Relaxed structures from a DFT study of these cases:
- a 2-atom Ir cluster on bare wurtzite ZnO(10-10)
- a single Ir adatom on bare wurtzite ZnO(10-10)
- a 3-atom Ir cluster on bare wurtzite ZnO(10-10)
- a 4-atom Ir cluster on bare wurtzite ZnO(10-10)
- a 5-atom Ir cluster on bare wurtzite ZnO(10-10)
- a 6-atom Ir cluster on bare wurtzite ZnO(10-10)

They can include metastable forms and reference structures, such as a clean host or a free molecule. Learned potentials proposed many of the starting structures, and made any amorphous part.

A slab (Ir4O64Zn64, net moment 2 μB), relaxed in r2SCAN+rVV10 with the first 64 atoms held:
132
Lattice="12.9027 0 0 0 10.3924 0 0 0 27.8" pbc="T T F"
O 1.607 1.972 2
O 4.833 1.972 2
O 8.059 1.972 2
O 11.284 1.972 2
O 1.607 7.168 2
O 4.833 7.168 2
O 8.059 7.168 2
O 11.284 7.168 2
Zn 1.607 0.163 2.344
Zn 4.833 0.163 2.344
Zn 8.059 0.163 2.344
Zn 11.284 0.163 2.344
Zn 1.607 5.359 2.344
Zn 4.833 5.359 2.344
Zn 8.059 5.359 2.344
Zn 11.284 5.359 2.344
Zn 3.22 2.578 2.815
Zn 6.446 2.578 2.815
Zn 9.671 2.578 2.815
Zn 12.897 2.578 2.815
Zn 3.22 7.774 2.815
Zn 6.446 7.774 2.815
Zn 9.671 7.774 2.815
Zn 12.897 7.774 2.815
O 3.22 4.541 2.964
O 6.446 4.541 2.964
O 9.671 4.541 2.964
O 12.897 4.541 2.964
O 3.22 9.737 2.964
O 6.446 9.737 2.964
O 9.671 9.737 2.964
O 12.897 9.737 2.964
O 3.22 1.941 4.765
O 6.446 1.941 4.765
O 9.671 1.941 4.765
O 12.897 1.941 4.765
O 3.22 7.137 4.765
O 6.446 7.137 4.765
O 9.671 7.137 4.765
O 12.897 7.137 4.765
Zn 3.22 5.179 4.878
Zn 6.446 5.179 4.878
Zn 9.671 5.179 4.878
Zn 12.897 5.179 4.878
Zn 3.22 10.376 4.878
Zn 6.446 10.376 4.878
Zn 9.671 10.376 4.878
Zn 12.897 10.376 4.878
Zn 1.607 2.556 5.675
Zn 4.833 2.556 5.675
Zn 8.059 2.556 5.675
Zn 11.284 2.556 5.675
Zn 1.607 7.752 5.675
Zn 4.833 7.752 5.675
Zn 8.059 7.752 5.675
Zn 11.284 7.752 5.675
O 1.607 4.53 5.758
O 4.833 4.53 5.758
O 8.059 4.53 5.758
O 11.284 4.53 5.758
O 1.607 9.726 5.758
O 4.833 9.726 5.758
O 8.059 9.726 5.758
O 11.284 9.726 5.758
O 1.6 1.927 7.532
O 4.856 1.905 7.513
O 11.255 1.924 7.545
O 8.024 1.935 7.575
Zn 8.07 5.131 7.648
Zn 1.588 5.177 7.621
Zn 4.855 5.163 7.635
O 1.605 7.145 7.565
O 4.832 7.14 7.571
O 8.069 7.115 7.557
O 11.293 7.123 7.569
Zn 4.82 10.341 7.646
Zn 11.286 10.345 7.645
Zn 1.626 10.353 7.645
Zn 8.051 10.36 7.643
Zn 11.288 5.145 7.653
Zn 3.255 2.646 8.337
Zn 12.883 2.604 8.374
Zn 6.461 7.753 8.449
Zn 9.672 7.774 8.444
Zn 9.643 2.548 8.467
Zn 6.391 2.561 8.527
O 6.45 4.527 8.534
O 3.205 4.601 8.526
Zn 3.218 7.731 8.476
Zn 12.898 7.748 8.47
O 9.686 4.513 8.556
O 0.014 4.559 8.596
O 0.011 9.71 8.562
O 3.217 9.692 8.607
O 6.435 9.714 8.565
O 9.669 9.733 8.564
O 3.282 1.97 10.115
O 12.791 1.916 10.224
O 6.47 7.059 10.346
O 9.678 7.107 10.348
O 6.374 1.949 10.404
O 9.648 1.92 10.389
O 0.043 7.113 10.404
O 3.179 7.09 10.414
Zn 6.5 0.019 10.458
Zn 3.28 0.062 10.459
Zn 3.239 5.054 10.475
Zn 6.439 5.054 10.501
Zn 9.679 5.138 10.502
Zn 9.664 10.349 10.529
Zn 12.808 10.366 10.453
Zn 0.044 5.122 10.558
Zn 1.593 2.412 10.935
Zn 7.997 2.713 11.013
Zn 11.258 2.759 10.999
Zn 4.852 7.752 11.011
Zn 8.059 7.905 10.984
Zn 11.288 7.884 10.999
Zn 1.618 7.951 11.068
O 4.833 4.49 11.3
O 8.081 4.534 11.322
O 11.308 4.57 11.337
O 4.907 9.607 11.333
O 8.046 9.715 11.332
O 11.275 9.698 11.338
O 1.558 9.799 11.408
Zn 4.658 2.606 11.548
O 1.646 4.481 11.468
Ir 4.491 0.505 12.92
Ir 2.097 0.834 12.917
Ir 2.248 3.305 13.096
Ir 3.565 2.002 14.551

A slab (Ir4O64Zn64), relaxed in r2SCAN+rVV10 with the first 64 atoms held:
132
Lattice="12.9027 0 0 0 10.3924 0 0 0 27.8" pbc="T T F"
O 1.607 1.972 2
O 4.833 1.972 2
O 8.059 1.972 2
O 11.284 1.972 2
O 1.607 7.168 2
O 4.833 7.168 2
O 8.059 7.168 2
O 11.284 7.168 2
Zn 1.607 0.163 2.344
Zn 4.833 0.163 2.344
Zn 8.059 0.163 2.344
Zn 11.284 0.163 2.344
Zn 1.607 5.359 2.344
Zn 4.833 5.359 2.344
Zn 8.059 5.359 2.344
Zn 11.284 5.359 2.344
Zn 3.22 2.578 2.815
Zn 6.446 2.578 2.815
Zn 9.671 2.578 2.815
Zn 12.897 2.578 2.815
Zn 3.22 7.774 2.815
Zn 6.446 7.774 2.815
Zn 9.671 7.774 2.815
Zn 12.897 7.774 2.815
O 3.22 4.541 2.964
O 6.446 4.541 2.964
O 9.671 4.541 2.964
O 12.897 4.541 2.964
O 3.22 9.737 2.964
O 6.446 9.737 2.964
O 9.671 9.737 2.964
O 12.897 9.737 2.964
O 3.22 1.941 4.765
O 6.446 1.941 4.765
O 9.671 1.941 4.765
O 12.897 1.941 4.765
O 3.22 7.137 4.765
O 6.446 7.137 4.765
O 9.671 7.137 4.765
O 12.897 7.137 4.765
Zn 3.22 5.179 4.878
Zn 6.446 5.179 4.878
Zn 9.671 5.179 4.878
Zn 12.897 5.179 4.878
Zn 3.22 10.376 4.878
Zn 6.446 10.376 4.878
Zn 9.671 10.376 4.878
Zn 12.897 10.376 4.878
Zn 1.607 2.556 5.675
Zn 4.833 2.556 5.675
Zn 8.059 2.556 5.675
Zn 11.284 2.556 5.675
Zn 1.607 7.752 5.675
Zn 4.833 7.752 5.675
Zn 8.059 7.752 5.675
Zn 11.284 7.752 5.675
O 1.607 4.53 5.758
O 4.833 4.53 5.758
O 8.059 4.53 5.758
O 11.284 4.53 5.758
O 1.607 9.726 5.758
O 4.833 9.726 5.758
O 8.059 9.726 5.758
O 11.284 9.726 5.758
O 1.598 1.897 7.54
O 4.841 1.926 7.55
O 8.043 1.934 7.545
O 4.81 7.127 7.527
O 8.087 7.13 7.521
O 11.258 1.921 7.56
Zn 1.59 5.173 7.643
Zn 4.833 5.158 7.628
Zn 8.063 5.168 7.623
O 11.292 7.125 7.568
O 1.651 7.155 7.597
Zn 4.79 10.361 7.63
Zn 8.098 10.376 7.601
Zn 11.266 5.144 7.655
Zn 1.642 10.315 7.674
Zn 11.277 10.339 7.657
Zn 12.892 2.536 8.44
Zn 3.221 2.606 8.397
Zn 6.444 7.774 8.355
Zn 6.441 2.548 8.505
Zn 9.636 2.587 8.45
O 6.46 4.501 8.501
O 12.885 4.505 8.545
O 3.215 4.56 8.527
Zn 9.663 7.748 8.467
Zn 0.01 7.76 8.46
O 6.458 9.747 8.5
O 9.64 4.548 8.596
Zn 3.281 7.73 8.567
O 9.64 9.721 8.609
O 12.897 9.722 8.558
O 3.264 9.711 8.671
O 6.485 7.056 10.114
O 3.13 1.945 10.229
O 9.626 1.919 10.3
O 9.662 7.088 10.34
Zn 6.582 10.345 10.299
O 6.485 1.915 10.368
O 12.868 1.875 10.362
Zn 6.366 5.073 10.373
O 0.016 7.099 10.371
Zn 3.254 5.05 10.505
Zn 9.618 5.122 10.534
Zn 12.854 5.13 10.498
O 3.368 7.05 10.464
Zn 12.897 10.295 10.526
Zn 9.663 10.358 10.513
Zn 3.145 0.031 10.573
Zn 1.567 2.751 10.948
Zn 11.244 2.681 10.972
Zn 1.697 7.799 11.007
Zn 11.28 7.874 10.987
Zn 8.044 7.729 11.219
Zn 4.77 2.441 11.273
O 4.849 4.321 11.258
O 11.239 4.5 11.309
O 1.587 4.56 11.303
O 1.603 9.623 11.314
O 11.245 9.695 11.308
Zn 8.075 2.471 11.424
Zn 5.05 7.474 11.39
O 8.024 4.416 11.557
O 4.253 0.773 12.311
Ir 5.376 9.71 12.413
Ir 7.772 9.933 12.482
Ir 7.268 5.883 12.727
O 8.647 1.101 12.752
Ir 6.654 7.919 13.576

A slab (Ir4O64Zn64, net moment 2 μB), relaxed in PBEsol with the first 64 atoms held:
132
Lattice="12.9027 0 0 0 10.3924 0 0 0 27.8" pbc="T T F"
O 1.607 1.972 2
O 4.833 1.972 2
O 8.059 1.972 2
O 11.284 1.972 2
O 1.607 7.168 2
O 4.833 7.168 2
O 8.059 7.168 2
O 11.284 7.168 2
Zn 1.607 0.163 2.344
Zn 4.833 0.163 2.344
Zn 8.059 0.163 2.344
Zn 11.284 0.163 2.344
Zn 1.607 5.359 2.344
Zn 4.833 5.359 2.344
Zn 8.059 5.359 2.344
Zn 11.284 5.359 2.344
Zn 3.22 2.578 2.815
Zn 6.446 2.578 2.815
Zn 9.671 2.578 2.815
Zn 12.897 2.578 2.815
Zn 3.22 7.774 2.815
Zn 6.446 7.774 2.815
Zn 9.671 7.774 2.815
Zn 12.897 7.774 2.815
O 3.22 4.541 2.964
O 6.446 4.541 2.964
O 9.671 4.541 2.964
O 12.897 4.541 2.964
O 3.22 9.737 2.964
O 6.446 9.737 2.964
O 9.671 9.737 2.964
O 12.897 9.737 2.964
O 3.22 1.941 4.765
O 6.446 1.941 4.765
O 9.671 1.941 4.765
O 12.897 1.941 4.765
O 3.22 7.137 4.765
O 6.446 7.137 4.765
O 9.671 7.137 4.765
O 12.897 7.137 4.765
Zn 3.22 5.179 4.878
Zn 6.446 5.179 4.878
Zn 9.671 5.179 4.878
Zn 12.897 5.179 4.878
Zn 3.22 10.376 4.878
Zn 6.446 10.376 4.878
Zn 9.671 10.376 4.878
Zn 12.897 10.376 4.878
Zn 1.607 2.556 5.675
Zn 4.833 2.556 5.675
Zn 8.059 2.556 5.675
Zn 11.284 2.556 5.675
Zn 1.607 7.752 5.675
Zn 4.833 7.752 5.675
Zn 8.059 7.752 5.675
Zn 11.284 7.752 5.675
O 1.607 4.53 5.758
O 4.833 4.53 5.758
O 8.059 4.53 5.758
O 11.284 4.53 5.758
O 1.607 9.726 5.758
O 4.833 9.726 5.758
O 8.059 9.726 5.758
O 11.284 9.726 5.758
O 1.583 1.94 7.583
O 4.857 1.94 7.583
O 8.071 1.931 7.556
O 11.272 1.931 7.556
Zn 1.618 5.143 7.642
Zn 4.822 5.143 7.642
Zn 8.037 5.165 7.632
Zn 11.306 5.165 7.632
O 1.615 7.126 7.558
O 4.825 7.126 7.558
O 8.053 7.152 7.57
O 11.29 7.152 7.57
Zn 1.611 10.365 7.641
Zn 4.829 10.364 7.641
Zn 8.065 10.367 7.633
Zn 11.278 10.367 7.633
Zn 0.011 7.767 8.449
Zn 6.429 7.767 8.449
Zn 3.22 2.566 8.459
Zn 6.495 2.572 8.519
Zn 9.671 2.631 8.479
Zn 12.847 2.572 8.519
O 0.004 4.534 8.533
O 6.436 4.533 8.533
O 9.671 4.587 8.489
Zn 3.22 7.773 8.454
Zn 9.671 7.754 8.462
O 3.22 4.528 8.564
O 3.22 9.736 8.573
O 6.457 9.733 8.569
O 9.671 9.728 8.614
O 12.886 9.733 8.569
O 9.671 2.061 10.327
O 0.053 7.081 10.348
O 6.386 7.079 10.347
Zn 0.071 0.02 10.448
Zn 6.369 0.019 10.448
Zn 9.669 0.137 10.4
O 3.22 1.925 10.382
O 6.51 1.951 10.423
O 12.834 1.952 10.422
O 3.22 7.112 10.365
O 9.672 7.068 10.364
Zn 9.672 5.014 10.455
Zn 0.012 5.076 10.488
Zn 3.22 5.139 10.52
Zn 6.428 5.075 10.488
Zn 3.22 10.363 10.533
Zn 1.581 2.73 10.991
Zn 4.86 2.729 10.991
Zn 8.03 7.687 11.012
Zn 11.312 7.689 11.011
Zn 1.625 7.948 10.987
Zn 4.815 7.947 10.987
O 8.046 4.565 11.289
O 11.297 4.565 11.29
O 1.62 4.54 11.353
O 4.819 4.539 11.353
O 7.961 9.556 11.35
O 11.382 9.56 11.35
O 1.603 9.751 11.365
O 4.836 9.75 11.364
Zn 8.125 2.665 11.519
Zn 11.219 2.665 11.516
Ir 8.491 0.344 12.847
Ir 10.845 0.344 12.845
Ir 8.511 2.305 14.059
Ir 10.836 2.309 14.06

A slab (Ir4O64Zn64, net moment 2 μB), relaxed in rev-vdW-DF2 with the first 64 atoms held:
132
Lattice="12.9027 0 0 0 10.3924 0 0 0 27.8" pbc="T T F"
O 1.607 1.972 2
O 4.833 1.972 2
O 8.059 1.972 2
O 11.284 1.972 2
O 1.607 7.168 2
O 4.833 7.168 2
O 8.059 7.168 2
O 11.284 7.168 2
Zn 1.607 0.163 2.344
Zn 4.833 0.163 2.344
Zn 8.059 0.163 2.344
Zn 11.284 0.163 2.344
Zn 1.607 5.359 2.344
Zn 4.833 5.359 2.344
Zn 8.059 5.359 2.344
Zn 11.284 5.359 2.344
Zn 3.22 2.578 2.815
Zn 6.446 2.578 2.815
Zn 9.671 2.578 2.815
Zn 12.897 2.578 2.815
Zn 3.22 7.774 2.815
Zn 6.446 7.774 2.815
Zn 9.671 7.774 2.815
Zn 12.897 7.774 2.815
O 3.22 4.541 2.964
O 6.446 4.541 2.964
O 9.671 4.541 2.964
O 12.897 4.541 2.964
O 3.22 9.737 2.964
O 6.446 9.737 2.964
O 9.671 9.737 2.964
O 12.897 9.737 2.964
O 3.22 1.941 4.765
O 6.446 1.941 4.765
O 9.671 1.941 4.765
O 12.897 1.941 4.765
O 3.22 7.137 4.765
O 6.446 7.137 4.765
O 9.671 7.137 4.765
O 12.897 7.137 4.765
Zn 3.22 5.179 4.878
Zn 6.446 5.179 4.878
Zn 9.671 5.179 4.878
Zn 12.897 5.179 4.878
Zn 3.22 10.376 4.878
Zn 6.446 10.376 4.878
Zn 9.671 10.376 4.878
Zn 12.897 10.376 4.878
Zn 1.607 2.556 5.675
Zn 4.833 2.556 5.675
Zn 8.059 2.556 5.675
Zn 11.284 2.556 5.675
Zn 1.607 7.752 5.675
Zn 4.833 7.752 5.675
Zn 8.059 7.752 5.675
Zn 11.284 7.752 5.675
O 1.607 4.53 5.758
O 4.833 4.53 5.758
O 8.059 4.53 5.758
O 11.284 4.53 5.758
O 1.607 9.726 5.758
O 4.833 9.726 5.758
O 8.059 9.726 5.758
O 11.284 9.726 5.758
O 1.585 1.942 7.606
O 4.855 1.942 7.605
O 8.07 1.934 7.58
O 11.272 1.933 7.58
O 1.616 7.129 7.582
O 4.824 7.129 7.582
O 8.052 7.149 7.589
O 11.291 7.148 7.588
Zn 1.62 5.134 7.667
Zn 4.82 5.134 7.667
Zn 8.038 5.152 7.655
Zn 11.305 5.152 7.656
Zn 1.613 10.355 7.668
Zn 4.827 10.355 7.667
Zn 8.062 10.357 7.656
Zn 11.281 10.357 7.656
Zn 3.22 2.554 8.522
Zn 9.671 2.608 8.548
O 9.671 4.579 8.548
Zn 9.671 7.737 8.514
Zn 0.009 7.753 8.507
Zn 3.22 7.762 8.517
Zn 6.431 7.753 8.506
Zn 6.492 2.56 8.575
Zn 12.85 2.559 8.576
O 0.005 4.535 8.593
O 3.22 4.53 8.627
O 6.435 4.536 8.593
O 3.22 9.739 8.639
O 6.456 9.732 8.625
O 12.887 9.732 8.625
O 9.671 9.722 8.651
O 9.672 2.038 10.416
O 0.047 7.087 10.425
O 3.22 7.117 10.447
O 6.394 7.089 10.426
O 9.671 7.072 10.433
Zn 0.059 0.003 10.524
Zn 6.378 0.004 10.521
Zn 9.675 0.103 10.467
O 3.22 1.927 10.464
O 6.51 1.95 10.496
O 12.831 1.949 10.497
Zn 9.671 5.007 10.526
Zn 0.011 5.07 10.563
Zn 3.22 5.131 10.601
Zn 6.43 5.071 10.564
Zn 3.22 10.353 10.622
Zn 1.577 2.711 11.141
Zn 4.862 2.712 11.141
Zn 1.62 7.925 11.139
Zn 4.819 7.925 11.139
Zn 8.036 7.681 11.152
Zn 11.307 7.677 11.153
O 8.048 4.566 11.403
O 11.294 4.568 11.401
O 7.999 9.58 11.449
O 11.343 9.575 11.45
O 1.617 4.541 11.471
O 4.823 4.542 11.471
O 1.593 9.75 11.482
O 4.846 9.751 11.482
Zn 8.12 2.653 11.628
Zn 11.223 2.655 11.633
Ir 8.489 0.354 13.001
Ir 10.861 0.355 13.006
Ir 8.502 2.334 14.225
Ir 10.848 2.331 14.224

A slab (Ir4O64Zn64, net moment 2.1 μB), relaxed in PBEsol with the first 64 atoms held:
132
Lattice="12.9027 0 0 0 10.3924 0 0 0 27.8" pbc="T T F"
O 1.607 1.972 2
O 4.833 1.972 2
O 8.059 1.972 2
O 11.284 1.972 2
O 1.607 7.168 2
O 4.833 7.168 2
O 8.059 7.168 2
O 11.284 7.168 2
Zn 1.607 0.163 2.344
Zn 4.833 0.163 2.344
Zn 8.059 0.163 2.344
Zn 11.284 0.163 2.344
Zn 1.607 5.359 2.344
Zn 4.833 5.359 2.344
Zn 8.059 5.359 2.344
Zn 11.284 5.359 2.344
Zn 3.22 2.578 2.815
Zn 6.446 2.578 2.815
Zn 9.671 2.578 2.815
Zn 12.897 2.578 2.815
Zn 3.22 7.774 2.815
Zn 6.446 7.774 2.815
Zn 9.671 7.774 2.815
Zn 12.897 7.774 2.815
O 3.22 4.541 2.964
O 6.446 4.541 2.964
O 9.671 4.541 2.964
O 12.897 4.541 2.964
O 3.22 9.737 2.964
O 6.446 9.737 2.964
O 9.671 9.737 2.964
O 12.897 9.737 2.964
O 3.22 1.941 4.765
O 6.446 1.941 4.765
O 9.671 1.941 4.765
O 12.897 1.941 4.765
O 3.22 7.137 4.765
O 6.446 7.137 4.765
O 9.671 7.137 4.765
O 12.897 7.137 4.765
Zn 3.22 5.179 4.878
Zn 6.446 5.179 4.878
Zn 9.671 5.179 4.878
Zn 12.897 5.179 4.878
Zn 3.22 10.376 4.878
Zn 6.446 10.376 4.878
Zn 9.671 10.376 4.878
Zn 12.897 10.376 4.878
Zn 1.607 2.556 5.675
Zn 4.833 2.556 5.675
Zn 8.059 2.556 5.675
Zn 11.284 2.556 5.675
Zn 1.607 7.752 5.675
Zn 4.833 7.752 5.675
Zn 8.059 7.752 5.675
Zn 11.284 7.752 5.675
O 1.607 4.53 5.758
O 4.833 4.53 5.758
O 8.059 4.53 5.758
O 11.284 4.53 5.758
O 1.607 9.726 5.758
O 4.833 9.726 5.758
O 8.059 9.726 5.758
O 11.284 9.726 5.758
O 1.596 1.929 7.539
O 4.859 1.909 7.52
O 8.018 1.936 7.583
O 11.251 1.924 7.551
Zn 1.588 5.179 7.622
Zn 4.856 5.165 7.637
O 1.606 7.15 7.574
O 4.832 7.144 7.579
O 8.069 7.116 7.564
O 11.295 7.123 7.577
Zn 4.821 10.342 7.644
Zn 11.281 10.344 7.643
Zn 1.626 10.353 7.645
Zn 8.053 10.359 7.643
Zn 8.069 5.131 7.65
Zn 11.29 5.144 7.656
Zn 3.254 2.655 8.327
Zn 12.878 2.611 8.375
Zn 6.392 2.566 8.541
Zn 9.638 2.552 8.47
O 3.204 4.611 8.546
Zn 3.218 7.736 8.488
Zn 12.898 7.748 8.482
Zn 6.463 7.755 8.458
Zn 9.673 7.774 8.453
O 6.449 4.534 8.553
O 9.688 4.518 8.571
O 0.019 4.565 8.621
O 0.011 9.713 8.575
O 3.217 9.7 8.631
O 6.434 9.72 8.579
O 9.669 9.735 8.58
O 3.286 1.981 10.111
O 12.776 1.921 10.236
O 9.637 1.921 10.399
O 6.356 1.96 10.435
O 0.046 7.116 10.432
O 3.178 7.11 10.445
O 6.474 7.07 10.367
O 9.679 7.107 10.366
Zn 6.524 0.032 10.459
Zn 3.28 0.076 10.465
Zn 3.246 5.069 10.49
Zn 6.443 5.064 10.521
Zn 9.681 5.141 10.52
Zn 9.661 10.351 10.544
Zn 12.774 10.37 10.451
Zn 0.043 5.127 10.582
Zn 1.586 2.398 10.91
Zn 7.991 2.735 11.005
Zn 11.237 2.785 10.987
Zn 4.858 7.769 11.021
Zn 8.066 7.928 10.986
Zn 11.285 7.901 11.001
Zn 1.613 7.972 11.086
O 4.835 4.519 11.338
O 8.083 4.548 11.354
O 11.311 4.583 11.375
O 4.929 9.627 11.381
O 8.048 9.73 11.371
O 11.265 9.709 11.38
O 1.658 4.507 11.535
O 1.52 9.819 11.463
Zn 4.639 2.632 11.557
Ir 4.486 0.509 12.92
Ir 2.126 0.823 12.894
Ir 2.29 3.286 13.05
Ir 3.572 2.011 14.548

A slab (Ir4O64Zn64, net moment 2.1 μB), relaxed in rev-vdW-DF2 with the first 64 atoms held:
132
Lattice="12.9027 0 0 0 10.3924 0 0 0 27.8" pbc="T T F"
O 1.607 1.972 2
O 4.833 1.972 2
O 8.059 1.972 2
O 11.284 1.972 2
O 1.607 7.168 2
O 4.833 7.168 2
O 8.059 7.168 2
O 11.284 7.168 2
Zn 1.607 0.163 2.344
Zn 4.833 0.163 2.344
Zn 8.059 0.163 2.344
Zn 11.284 0.163 2.344
Zn 1.607 5.359 2.344
Zn 4.833 5.359 2.344
Zn 8.059 5.359 2.344
Zn 11.284 5.359 2.344
Zn 3.22 2.578 2.815
Zn 6.446 2.578 2.815
Zn 9.671 2.578 2.815
Zn 12.897 2.578 2.815
Zn 3.22 7.774 2.815
Zn 6.446 7.774 2.815
Zn 9.671 7.774 2.815
Zn 12.897 7.774 2.815
O 3.22 4.541 2.964
O 6.446 4.541 2.964
O 9.671 4.541 2.964
O 12.897 4.541 2.964
O 3.22 9.737 2.964
O 6.446 9.737 2.964
O 9.671 9.737 2.964
O 12.897 9.737 2.964
O 3.22 1.941 4.765
O 6.446 1.941 4.765
O 9.671 1.941 4.765
O 12.897 1.941 4.765
O 3.22 7.137 4.765
O 6.446 7.137 4.765
O 9.671 7.137 4.765
O 12.897 7.137 4.765
Zn 3.22 5.179 4.878
Zn 6.446 5.179 4.878
Zn 9.671 5.179 4.878
Zn 12.897 5.179 4.878
Zn 3.22 10.376 4.878
Zn 6.446 10.376 4.878
Zn 9.671 10.376 4.878
Zn 12.897 10.376 4.878
Zn 1.607 2.556 5.675
Zn 4.833 2.556 5.675
Zn 8.059 2.556 5.675
Zn 11.284 2.556 5.675
Zn 1.607 7.752 5.675
Zn 4.833 7.752 5.675
Zn 8.059 7.752 5.675
Zn 11.284 7.752 5.675
O 1.607 4.53 5.758
O 4.833 4.53 5.758
O 8.059 4.53 5.758
O 11.284 4.53 5.758
O 1.607 9.726 5.758
O 4.833 9.726 5.758
O 8.059 9.726 5.758
O 11.284 9.726 5.758
O 4.858 1.912 7.544
O 1.599 1.93 7.56
O 8.023 1.938 7.604
O 11.253 1.927 7.573
Zn 1.588 5.166 7.648
O 1.606 7.148 7.594
O 4.831 7.143 7.599
O 8.068 7.119 7.586
O 11.293 7.126 7.598
Zn 8.069 5.122 7.675
Zn 11.288 5.137 7.682
Zn 4.855 5.155 7.661
Zn 1.623 10.344 7.669
Zn 4.825 10.333 7.668
Zn 11.279 10.336 7.67
Zn 8.055 10.351 7.669
Zn 3.253 2.629 8.406
Zn 12.88 2.595 8.438
Zn 9.642 2.539 8.534
Zn 3.218 7.723 8.543
Zn 6.461 7.742 8.516
Zn 12.899 7.734 8.539
Zn 9.672 7.763 8.514
Zn 6.395 2.55 8.596
O 6.449 4.532 8.609
O 9.686 4.519 8.631
O 3.204 4.602 8.602
O 0.009 9.712 8.628
O 6.436 9.719 8.635
O 9.669 9.737 8.642
O 0.017 4.565 8.676
O 3.219 9.7 8.671
O 3.285 1.977 10.214
O 12.785 1.919 10.314
O 6.469 7.072 10.441
O 9.679 7.109 10.444
Zn 6.511 0.013 10.538
Zn 3.282 0.057 10.531
O 9.641 1.921 10.48
O 6.359 1.954 10.504
O 0.043 7.117 10.504
O 3.179 7.106 10.513
Zn 12.79 10.354 10.525
Zn 3.241 5.055 10.56
Zn 6.441 5.053 10.593
Zn 9.679 5.129 10.598
Zn 9.661 10.341 10.63
Zn 0.04 5.117 10.658
Zn 1.587 2.401 11.045
Zn 11.25 2.752 11.144
Zn 8.062 7.902 11.133
Zn 7.99 2.713 11.154
Zn 4.855 7.748 11.167
Zn 1.615 7.94 11.231
Zn 11.285 7.882 11.15
O 4.83 4.524 11.447
O 8.079 4.546 11.469
O 11.309 4.575 11.489
O 4.905 9.631 11.49
O 8.041 9.726 11.487
O 11.277 9.712 11.492
O 1.553 9.817 11.548
O 1.656 4.511 11.64
Zn 4.653 2.626 11.685
Ir 4.48 0.51 13.077
Ir 2.1 0.817 13.053
Ir 2.256 3.296 13.217
Ir 3.553 2.015 14.724

A slab (Ir5O64Zn64, net moment 3 μB), relaxed in r2SCAN+rVV10 with the first 64 atoms held:
133
Lattice="12.9027 0 0 0 10.3924 0 0 0 27.8" pbc="T T F"
O 1.607 1.972 2
O 4.833 1.972 2
O 8.059 1.972 2
O 11.284 1.972 2
O 1.607 7.168 2
O 4.833 7.168 2
O 8.059 7.168 2
O 11.284 7.168 2
Zn 1.607 0.163 2.344
Zn 4.833 0.163 2.344
Zn 8.059 0.163 2.344
Zn 11.284 0.163 2.344
Zn 1.607 5.359 2.344
Zn 4.833 5.359 2.344
Zn 8.059 5.359 2.344
Zn 11.284 5.359 2.344
Zn 3.22 2.578 2.815
Zn 6.446 2.578 2.815
Zn 9.671 2.578 2.815
Zn 12.897 2.578 2.815
Zn 3.22 7.774 2.815
Zn 6.446 7.774 2.815
Zn 9.671 7.774 2.815
Zn 12.897 7.774 2.815
O 3.22 4.541 2.964
O 6.446 4.541 2.964
O 9.671 4.541 2.964
O 12.897 4.541 2.964
O 3.22 9.737 2.964
O 6.446 9.737 2.964
O 9.671 9.737 2.964
O 12.897 9.737 2.964
O 3.22 1.941 4.765
O 6.446 1.941 4.765
O 9.671 1.941 4.765
O 12.897 1.941 4.765
O 3.22 7.137 4.765
O 6.446 7.137 4.765
O 9.671 7.137 4.765
O 12.897 7.137 4.765
Zn 3.22 5.179 4.878
Zn 6.446 5.179 4.878
Zn 9.671 5.179 4.878
Zn 12.897 5.179 4.878
Zn 3.22 10.376 4.878
Zn 6.446 10.376 4.878
Zn 9.671 10.376 4.878
Zn 12.897 10.376 4.878
Zn 1.607 2.556 5.675
Zn 4.833 2.556 5.675
Zn 8.059 2.556 5.675
Zn 11.284 2.556 5.675
Zn 1.607 7.752 5.675
Zn 4.833 7.752 5.675
Zn 8.059 7.752 5.675
Zn 11.284 7.752 5.675
O 1.607 4.53 5.758
O 4.833 4.53 5.758
O 8.059 4.53 5.758
O 11.284 4.53 5.758
O 1.607 9.726 5.758
O 4.833 9.726 5.758
O 8.059 9.726 5.758
O 11.284 9.726 5.758
O 4.812 1.931 7.545
O 8.066 1.914 7.525
O 1.606 1.945 7.597
O 11.298 1.938 7.553
Zn 4.799 5.153 7.63
Zn 8.061 5.172 7.627
Zn 11.317 5.154 7.631
O 1.608 7.127 7.57
O 4.806 7.134 7.556
O 11.307 7.136 7.557
O 8.059 7.156 7.578
Zn 1.609 10.37 7.645
Zn 4.806 10.368 7.624
Zn 8.055 10.351 7.635
Zn 11.31 10.374 7.621
Zn 1.61 5.135 7.65
Zn 6.452 2.626 8.397
Zn 9.665 2.628 8.425
Zn 6.419 7.724 8.449
Zn 9.696 7.733 8.45
Zn 3.247 2.567 8.53
Zn 12.87 2.574 8.53
O 6.435 4.583 8.491
O 9.684 4.585 8.498
Zn 0.004 7.759 8.466
Zn 3.211 7.759 8.47
O 6.415 9.69 8.537
O 9.7 9.7 8.531
O 0.001 4.539 8.562
O 3.216 4.533 8.564
O 3.222 9.727 8.602
O 12.895 9.727 8.595
O 6.456 1.979 10.198
O 9.647 2.006 10.248
Zn 6.394 0.065 10.339
Zn 9.694 0.087 10.329
O 3.243 1.938 10.432
O 12.875 1.944 10.43
O 6.365 7.043 10.367
O 3.242 7.096 10.387
O 9.744 7.058 10.371
O 12.872 7.103 10.385
Zn 0.083 0.016 10.487
Zn 3.136 0.008 10.502
Zn 6.408 4.986 10.468
Zn 9.717 4.996 10.476
Zn 3.27 5.078 10.527
Zn 12.855 5.084 10.525
Zn 8.051 7.607 10.945
Zn 1.609 2.764 11.012
Zn 1.607 7.851 11.006
Zn 11.29 7.899 11.041
O 8.066 9.512 11.023
Zn 4.825 7.88 11.057
O 8.063 4.516 11.246
Zn 8.037 2.591 11.306
O 4.835 4.413 11.342
O 11.291 4.422 11.339
O 1.61 4.587 11.325
Zn 4.945 2.524 11.426
O 1.601 9.668 11.367
O 11.328 9.757 11.425
Zn 11.184 2.541 11.453
O 4.768 9.729 11.457
Ir 8.059 0.276 12.669
Ir 5.595 0.537 12.913
Ir 10.571 0.536 12.925
Ir 7.031 2.27 13.711
Ir 9.149 1.36 14.589
